Relaxed point defects in TiBeCo2 (Fm-3m)

Each is one defect in a periodic cell, named by the atoms that it adds and removes. Nearby atoms may have rearranged, and its site needn't be the most stable one. Unless it was free, the lattice is the bulk crystal's, which may come from another functional.

One interstitial H atom (Be8Co16HTi8, net moment 0.3 μB), relaxed in r2SCAN with the lattice free:
33
Lattice="5.5504 -0.0056 -5.5952 -5.5448 -5.5448 0 -0.0056 5.5504 -5.5952" pbc="T T T"
Co 1.383 1.407 -9.78
Co 4.146 4.17 -9.78
Ti 0.001 -2.754 -8.381
Be 0 0.008 -8.381
Ti 2.763 0.007 -8.381
Be 2.796 2.758 -8.381
Co -1.398 -1.375 -6.982
Co 1.386 -1.377 -6.984
Co -1.393 1.401 -6.995
Co 1.383 1.407 -6.982
Co 4.157 1.396 -6.978
Co 1.389 4.164 -6.895
Ti -0.007 -5.529 -5.565
Ti -2.765 -2.772 -5.568
Be -0.003 -2.764 -5.592
Be -2.778 0.017 -5.575
Ti -0.013 0.021 -5.603
Be 2.773 0.011 -5.592
Ti -2.771 2.779 -5.599
Be -0.009 2.786 -5.575
Co 1.395 -1.386 -4.273
Co -1.387 -4.149 -4.172
Co -4.165 -1.372 -4.183
Co -1.388 -1.375 -4.19
Co -1.394 1.402 -4.189
Co 1.383 1.396 -4.19
Ti -2.762 -5.523 -2.786
Be -2.781 -2.755 -2.786
Ti -0.013 -2.775 -2.786
H 1.052 -1.043 -2.786
Be -0.083 0.092 -2.786
Co -4.161 -4.148 -1.382
Co -1.388 -1.375 -1.382
